Relaxed structures from a DFT study of Pb on Ru's site at the coherent twin boundary on (10-12) in Ru (P63/mmc)

They can include metastable forms and reference structures, such as a clean host or a free molecule. Learned potentials proposed many of the starting structures, and made any amorphous part.

A guest at one site (PbRu263), relaxed in r2SCAN:
264
Lattice="8.1128 -6.3332 0 8.1128 6.3332 0 0 0 34.8499" pbc="T T T"
Ru 8.113 5.843 0.422
Ru 2.703 -0.404 0.454
Ru 5.408 -0.389 0.462
Ru 8.113 -0.397 0.465
Ru 10.818 -0.389 0.462
Ru 13.523 -0.404 0.454
Ru 5.329 -4.155 0.985
Ru 10.896 -4.155 0.985
Pb 8.113 -4.144 0.982
Ru 5.396 2.192 0.975
Ru 8.113 2.179 0.98
Ru 10.829 2.192 0.975
Ru 4.05 -2.131 2.031
Ru 12.176 -2.131 2.031
Ru 6.761 4.183 2.017
Ru 9.465 4.183 2.017
Ru 6.716 -2.06 2.072
Ru 9.51 -2.06 2.072
Ru 1.398 0.41 2.607
Ru 14.828 0.41 2.607
Ru 4.051 0.457 2.566
Ru 6.764 0.482 2.567
Ru 9.462 0.482 2.567
Ru 12.174 0.457 2.566
Ru 5.413 -3.852 3.631
Ru 10.812 -3.852 3.631
Ru 5.405 2.478 3.63
Ru 8.113 2.474 3.621
Ru 10.821 2.478 3.63
Ru 8.113 -3.834 3.723
Ru 2.692 -1.265 4.12
Ru 5.396 -1.262 4.141
Ru 8.113 -1.264 4.117
Ru 10.83 -1.262 4.141
Ru 13.533 -1.265 4.12
Ru 8.113 5.068 4.116
Ru 1.356 0.727 5.216
Ru 4.053 0.726 5.206
Ru 6.758 0.726 5.202
Ru 9.468 0.726 5.202
Ru 12.172 0.726 5.206
Ru 14.87 0.727 5.216
Ru 4.062 -3.03 5.734
Ru 12.163 -3.03 5.734
Ru 6.761 3.302 5.737
Ru 9.465 3.302 5.737
Ru 6.75 -3.021 5.762
Ru 9.475 -3.021 5.762
Ru 2.707 -1.041 6.706
Ru 5.407 -1.031 6.702
Ru 8.113 -1.025 6.706
Ru 10.818 -1.031 6.702
Ru 13.519 -1.041 6.706
Ru 8.113 5.298 6.701
Ru 8.113 -4.635 7.348
Ru 5.409 1.707 7.346
Ru 8.113 1.688 7.33
Ru 10.817 1.707 7.346
Ru 2.705 1.696 7.35
Ru 13.521 1.696 7.35
Ru 1.35 -0.156 8.649
Ru 14.876 -0.156 8.649
Ru 4.056 -2.742 8.654
Ru 6.76 -2.74 8.66
Ru 9.465 -2.74 8.66
Ru 12.169 -2.742 8.654
Ru 4.061 -0.153 8.652
Ru 6.753 -0.15 8.654
Ru 9.472 -0.15 8.654
Ru 12.165 -0.153 8.652
Ru 6.761 3.591 8.657
Ru 9.464 3.591 8.657
Ru 8.113 -4.637 9.963
Ru 2.703 1.695 9.964
Ru 5.408 1.699 9.959
Ru 8.113 1.69 9.964
Ru 10.818 1.699 9.959
Ru 13.523 1.695 9.964
Ru 2.704 -1.034 10.597
Ru 5.409 -1.033 10.601
Ru 8.113 -1.029 10.597
Ru 10.817 -1.033 10.601
Ru 13.521 -1.034 10.597
Ru 8.113 5.301 10.6
Ru 4.057 -3.03 11.568
Ru 6.761 -3.029 11.568
Ru 9.465 -3.029 11.568
Ru 12.169 -3.03 11.568
Ru 6.761 3.304 11.566
Ru 9.464 3.304 11.566
Ru 1.352 0.722 12.099
Ru 4.056 0.722 12.098
Ru 6.76 0.723 12.099
Ru 9.465 0.723 12.099
Ru 12.169 0.722 12.098
Ru 14.873 0.722 12.099
Ru 2.704 -1.268 13.175
Ru 5.409 -1.268 13.176
Ru 8.113 -1.268 13.176
Ru 10.817 -1.268 13.176
Ru 13.521 -1.268 13.175
Ru 8.113 5.064 13.175
Ru 5.409 -3.858 13.67
Ru 8.113 -3.857 13.669
Ru 10.817 -3.858 13.67
Ru 5.408 2.476 13.669
Ru 8.113 2.476 13.669
Ru 10.817 2.476 13.669
Ru 1.352 0.457 14.726
Ru 4.056 0.456 14.726
Ru 6.761 0.457 14.726
Ru 9.465 0.457 14.726
Ru 12.169 0.456 14.726
Ru 14.874 0.457 14.726
Ru 4.056 -2.137 15.265
Ru 6.761 -2.137 15.266
Ru 9.465 -2.137 15.266
Ru 12.169 -2.137 15.265
Ru 6.761 4.197 15.265
Ru 9.465 4.197 15.265
Ru 5.408 -4.145 16.301
Ru 8.113 -4.146 16.302
Ru 10.817 -4.145 16.301
Ru 5.409 2.188 16.302
Ru 8.113 2.188 16.302
Ru 10.817 2.188 16.302
Ru 2.704 -0.396 16.82
Ru 5.408 -0.396 16.82
Ru 8.113 -0.396 16.821
Ru 10.817 -0.396 16.82
Ru 13.521 -0.396 16.82
Ru 8.113 5.937 16.82
Ru 4.056 -2.416 17.886
Ru 6.76 -2.416 17.886
Ru 9.465 -2.416 17.886
Ru 12.169 -2.416 17.886
Ru 6.761 3.917 17.886
Ru 9.465 3.917 17.886
Ru 6.761 -5.001 18.404
Ru 9.465 -5.001 18.404
Ru 4.056 1.333 18.404
Ru 6.761 1.332 18.404
Ru 9.465 1.332 18.404
Ru 12.169 1.333 18.404
Ru 2.704 -0.676 19.44
Ru 5.409 -0.676 19.44
Ru 8.113 -0.676 19.441
Ru 10.817 -0.676 19.44
Ru 13.521 -0.676 19.44
Ru 8.113 5.657 19.441
Ru 5.408 -3.269 19.98
Ru 8.113 -3.269 19.981
Ru 10.817 -3.269 19.98
Ru 5.408 3.064 19.981
Ru 8.113 3.064 19.98
Ru 10.817 3.064 19.981
Ru 1.352 1.045 21.037
Ru 4.057 1.045 21.037
Ru 6.76 1.045 21.036
Ru 9.465 1.045 21.036
Ru 12.169 1.045 21.037
Ru 14.874 1.045 21.037
Ru 4.056 -1.544 21.53
Ru 6.76 -1.545 21.53
Ru 9.465 -1.545 21.53
Ru 12.169 -1.544 21.53
Ru 6.761 4.788 21.531
Ru 9.465 4.788 21.531
Ru 5.409 -3.535 22.609
Ru 8.113 -3.534 22.608
Ru 10.817 -3.535 22.609
Ru 5.408 2.799 22.608
Ru 8.113 2.798 22.609
Ru 10.817 2.799 22.608
Ru 8.113 -6.116 23.138
Ru 2.705 0.218 23.137
Ru 5.409 0.217 23.138
Ru 8.113 0.217 23.136
Ru 10.817 0.217 23.138
Ru 13.521 0.218 23.137
Ru 4.057 -1.779 24.107
Ru 6.76 -1.78 24.106
Ru 9.465 -1.78 24.106
Ru 12.169 -1.779 24.107
Ru 6.76 4.555 24.106
Ru 9.465 4.555 24.106
Ru 6.761 -4.513 24.747
Ru 9.465 -4.513 24.747
Ru 4.057 1.82 24.748
Ru 6.761 1.818 24.747
Ru 9.464 1.818 24.747
Ru 12.169 1.82 24.748
Ru 5.409 -2.662 26.052
Ru 8.113 -2.659 26.053
Ru 10.816 -2.662 26.052
Ru 2.704 -0.072 26.059
Ru 5.409 -0.074 26.054
Ru 8.113 -0.066 26.066
Ru 10.816 -0.074 26.054
Ru 13.522 -0.072 26.059
Ru 5.41 3.672 26.052
Ru 8.113 3.671 26.051
Ru 10.816 3.672 26.052
Ru 8.113 6.261 26.053
Ru 6.762 -4.513 27.362
Ru 9.464 -4.513 27.362
Ru 4.058 1.822 27.363
Ru 6.761 1.82 27.36
Ru 9.465 1.82 27.36
Ru 12.168 1.822 27.363
Ru 4.056 -1.788 27.999
Ru 6.761 -1.787 28.003
Ru 9.465 -1.787 28.003
Ru 12.169 -1.788 27.999
Ru 6.762 4.541 28.001
Ru 9.464 4.541 28.001
Ru 8.113 -6.119 28.971
Ru 2.705 0.208 28.961
Ru 5.409 0.21 28.972
Ru 8.113 0.212 28.966
Ru 10.817 0.21 28.972
Ru 13.52 0.208 28.961
Ru 5.408 -3.539 29.499
Ru 8.113 -3.541 29.504
Ru 10.818 -3.539 29.499
Ru 5.411 2.788 29.5
Ru 8.113 2.801 29.513
Ru 10.815 2.788 29.5
Ru 4.057 -1.549 30.574
Ru 6.761 -1.549 30.579
Ru 9.464 -1.549 30.579
Ru 12.169 -1.549 30.574
Ru 6.759 4.781 30.579
Ru 9.466 4.781 30.579
Ru 1.356 1.037 31.053
Ru 4.058 1.041 31.072
Ru 6.758 1.038 31.071
Ru 9.468 1.038 31.071
Ru 12.168 1.041 31.072
Ru 14.87 1.037 31.053
Ru 5.405 -3.279 32.122
Ru 8.113 -3.281 32.131
Ru 10.821 -3.279 32.122
Ru 5.409 3.061 32.141
Ru 8.113 3.052 32.132
Ru 10.817 3.061 32.141
Ru 2.717 -0.697 32.661
Ru 5.411 -0.688 32.681
Ru 8.113 -0.684 32.677
Ru 10.814 -0.688 32.681
Ru 13.508 -0.697 32.661
Ru 8.113 5.652 32.676
Ru 6.721 -5.045 33.638
Ru 9.505 -5.045 33.638
Ru 4.062 1.322 33.706
Ru 6.763 1.326 33.718
Ru 9.463 1.326 33.718
Ru 12.163 1.322 33.706
Ru 4.061 -2.421 34.24
Ru 6.729 -2.366 34.19
Ru 9.497 -2.366 34.19
Ru 12.165 -2.421 34.24
Ru 6.758 3.895 34.23
Ru 9.468 3.895 34.23

A guest at one site (PbRu263), relaxed in r2SCAN:
264
Lattice="8.1128 -6.3332 0 8.1128 6.3332 0 0 0 34.8499" pbc="T T T"
Ru 2.717 -0.401 0.465
Ru 5.327 -0.394 0.456
Pb 8.113 -0.399 0.459
Ru 10.899 -0.394 0.456
Ru 13.508 -0.401 0.465
Ru 8.113 5.941 0.459
Ru 5.406 -4.156 0.978
Ru 8.113 -4.15 0.976
Ru 10.82 -4.156 0.978
Ru 5.412 2.191 0.987
Ru 10.813 2.191 0.987
Ru 8.113 2.282 1.013
Ru 4.06 -2.136 2.02
Ru 12.165 -2.136 2.02
Ru 6.756 4.219 2.035
Ru 9.47 4.219 2.035
Ru 6.728 -2.192 2.072
Ru 9.498 -2.192 2.072
Ru 1.348 0.461 2.564
Ru 4.052 0.465 2.578
Ru 6.718 0.503 2.648
Ru 9.508 0.503 2.648
Ru 12.174 0.465 2.578
Ru 14.877 0.461 2.564
Ru 8.113 -3.852 3.625
Ru 5.412 -3.848 3.621
Ru 10.814 -3.848 3.621
Ru 5.396 2.492 3.639
Ru 8.113 2.475 3.625
Ru 10.83 2.492 3.639
Ru 2.704 -1.266 4.116
Ru 5.406 -1.262 4.133
Ru 8.113 -1.26 4.121
Ru 10.819 -1.262 4.133
Ru 13.522 -1.266 4.116
Ru 8.113 5.074 4.123
Ru 1.355 0.724 5.208
Ru 4.056 0.723 5.208
Ru 6.756 0.729 5.228
Ru 9.47 0.729 5.228
Ru 12.17 0.723 5.208
Ru 14.87 0.724 5.208
Ru 4.057 -3.027 5.74
Ru 6.762 -3.026 5.735
Ru 9.464 -3.026 5.735
Ru 12.169 -3.027 5.74
Ru 6.758 3.309 5.736
Ru 9.468 3.309 5.736
Ru 2.703 -1.024 6.703
Ru 5.406 -1.036 6.708
Ru 8.113 -1.026 6.7
Ru 10.819 -1.036 6.708
Ru 13.522 -1.024 6.703
Ru 8.113 5.299 6.696
Ru 8.113 -4.631 7.343
Ru 2.703 1.699 7.341
Ru 5.406 1.706 7.349
Ru 8.113 1.697 7.338
Ru 10.82 1.706 7.349
Ru 13.522 1.699 7.341
Ru 6.759 -2.741 8.65
Ru 9.467 -2.741 8.65
Ru 4.059 -2.741 8.662
Ru 12.167 -2.741 8.662
Ru 1.351 -0.152 8.652
Ru 4.056 -0.152 8.653
Ru 6.761 -0.152 8.652
Ru 9.465 -0.152 8.652
Ru 12.169 -0.152 8.653
Ru 14.875 -0.152 8.652
Ru 6.76 3.596 8.662
Ru 9.466 3.596 8.662
Ru 8.113 -4.634 9.954
Ru 2.703 1.697 9.961
Ru 5.408 1.698 9.96
Ru 8.113 1.698 9.958
Ru 10.818 1.698 9.96
Ru 13.523 1.697 9.961
Ru 2.704 -1.033 10.599
Ru 5.409 -1.033 10.599
Ru 8.113 -1.034 10.599
Ru 10.817 -1.033 10.599
Ru 13.522 -1.033 10.599
Ru 8.113 5.299 10.599
Ru 4.057 -3.03 11.567
Ru 6.761 -3.031 11.567
Ru 9.465 -3.031 11.567
Ru 12.169 -3.03 11.567
Ru 6.761 3.303 11.567
Ru 9.464 3.303 11.567
Ru 1.352 0.722 12.098
Ru 4.057 0.722 12.098
Ru 6.761 0.721 12.098
Ru 9.464 0.721 12.098
Ru 12.169 0.722 12.098
Ru 14.874 0.722 12.098
Ru 2.704 -1.269 13.175
Ru 5.409 -1.269 13.175
Ru 8.113 -1.269 13.175
Ru 10.817 -1.269 13.175
Ru 13.521 -1.269 13.175
Ru 8.113 5.064 13.174
Ru 5.408 -3.859 13.669
Ru 8.113 -3.858 13.669
Ru 10.817 -3.859 13.669
Ru 5.408 2.474 13.669
Ru 8.113 2.474 13.669
Ru 10.817 2.474 13.669
Ru 1.352 0.455 14.725
Ru 4.056 0.456 14.725
Ru 6.761 0.456 14.725
Ru 9.465 0.456 14.725
Ru 12.169 0.456 14.725
Ru 14.873 0.455 14.725
Ru 4.056 -2.138 15.265
Ru 6.761 -2.138 15.265
Ru 9.465 -2.138 15.265
Ru 12.169 -2.138 15.265
Ru 6.761 4.195 15.265
Ru 9.465 4.195 15.265
Ru 5.409 -4.147 16.301
Ru 8.113 -4.146 16.302
Ru 10.817 -4.147 16.301
Ru 5.409 2.187 16.302
Ru 8.113 2.187 16.301
Ru 10.817 2.187 16.302
Ru 2.704 -0.398 16.82
Ru 5.408 -0.398 16.82
Ru 8.113 -0.398 16.82
Ru 10.817 -0.398 16.82
Ru 13.521 -0.398 16.82
Ru 8.113 5.935 16.82
Ru 4.057 -2.418 17.885
Ru 6.761 -2.419 17.885
Ru 9.465 -2.419 17.885
Ru 12.169 -2.418 17.885
Ru 6.761 3.915 17.885
Ru 9.465 3.915 17.885
Ru 6.761 -5.003 18.404
Ru 9.465 -5.003 18.404
Ru 4.056 1.331 18.404
Ru 6.761 1.331 18.404
Ru 9.465 1.331 18.404
Ru 12.169 1.331 18.404
Ru 2.704 -0.678 19.44
Ru 5.409 -0.678 19.44
Ru 8.113 -0.678 19.44
Ru 10.817 -0.678 19.44
Ru 13.521 -0.678 19.44
Ru 8.113 5.655 19.44
Ru 5.408 -3.272 19.98
Ru 8.113 -3.272 19.98
Ru 10.817 -3.272 19.98
Ru 5.409 3.061 19.98
Ru 8.113 3.061 19.979
Ru 10.817 3.061 19.98
Ru 1.352 1.042 21.036
Ru 4.057 1.043 21.036
Ru 6.761 1.042 21.036
Ru 9.465 1.042 21.036
Ru 12.169 1.043 21.036
Ru 14.873 1.042 21.036
Ru 4.056 -1.547 21.53
Ru 6.761 -1.547 21.53
Ru 9.465 -1.547 21.53
Ru 12.169 -1.547 21.53
Ru 6.76 4.786 21.53
Ru 9.465 4.786 21.53
Ru 5.409 -3.538 22.608
Ru 8.113 -3.537 22.607
Ru 10.817 -3.538 22.608
Ru 5.408 2.796 22.607
Ru 8.113 2.797 22.607
Ru 10.817 2.796 22.607
Ru 8.113 -6.12 23.14
Ru 2.705 0.214 23.138
Ru 5.409 0.215 23.138
Ru 8.113 0.215 23.138
Ru 10.817 0.215 23.138
Ru 13.521 0.214 23.138
Ru 4.057 -1.783 24.106
Ru 6.761 -1.782 24.106
Ru 9.465 -1.782 24.106
Ru 12.168 -1.783 24.106
Ru 6.761 4.55 24.106
Ru 9.465 4.55 24.106
Ru 6.759 -4.515 24.745
Ru 9.467 -4.515 24.745
Ru 4.057 1.819 24.745
Ru 6.761 1.82 24.746
Ru 9.465 1.82 24.746
Ru 12.169 1.819 24.745
Ru 8.113 6.259 26.044
Ru 5.409 -2.664 26.053
Ru 8.113 -2.666 26.051
Ru 10.816 -2.664 26.053
Ru 2.705 -0.072 26.056
Ru 5.41 -0.074 26.053
Ru 8.113 -0.074 26.054
Ru 10.816 -0.074 26.053
Ru 13.521 -0.072 26.056
Ru 5.409 3.672 26.054
Ru 8.113 3.673 26.054
Ru 10.817 3.672 26.054
Ru 6.761 -4.522 27.357
Ru 9.465 -4.522 27.357
Ru 4.055 1.82 27.363
Ru 6.76 1.821 27.363
Ru 9.465 1.821 27.363
Ru 12.17 1.82 27.363
Ru 4.057 -1.788 28.003
Ru 6.762 -1.784 27.996
Ru 9.464 -1.784 27.996
Ru 12.169 -1.788 28.003
Ru 6.761 4.548 28.001
Ru 9.464 4.548 28.001
Ru 8.113 -6.115 28.983
Ru 2.702 0.209 28.966
Ru 5.408 0.214 28.965
Ru 8.113 0.214 28.968
Ru 10.818 0.214 28.965
Ru 13.524 0.209 28.966
Ru 5.407 -3.539 29.503
Ru 8.113 -3.541 29.496
Ru 10.818 -3.539 29.503
Ru 5.406 2.798 29.5
Ru 8.113 2.797 29.504
Ru 10.82 2.798 29.5
Ru 6.75 -1.556 30.563
Ru 9.476 -1.556 30.563
Ru 4.06 -1.548 30.581
Ru 12.165 -1.548 30.581
Ru 6.759 4.787 30.576
Ru 9.467 4.787 30.576
Ru 1.354 1.04 31.078
Ru 4.057 1.037 31.072
Ru 6.756 1.038 31.064
Ru 9.469 1.038 31.064
Ru 12.169 1.037 31.072
Ru 14.872 1.04 31.078
Ru 5.395 -3.28 32.116
Ru 8.113 -3.274 32.135
Ru 10.831 -3.28 32.116
Ru 5.421 3.055 32.136
Ru 8.113 3.056 32.141
Ru 10.805 3.055 32.136
Ru 8.113 -0.701 32.582
Ru 2.707 -0.684 32.671
Ru 5.409 -0.687 32.675
Ru 10.816 -0.687 32.675
Ru 13.519 -0.684 32.671
Ru 8.113 5.652 32.679
Ru 6.764 -5.028 33.716
Ru 9.462 -5.028 33.716
Ru 4.058 1.327 33.72
Ru 12.168 1.327 33.72
Ru 6.715 1.378 33.675
Ru 9.511 1.378 33.675
Ru 6.72 -2.492 34.19
Ru 9.505 -2.492 34.19
Ru 4.051 -2.424 34.23
Ru 12.175 -2.424 34.23
Ru 6.761 3.928 34.246
Ru 9.465 3.928 34.246
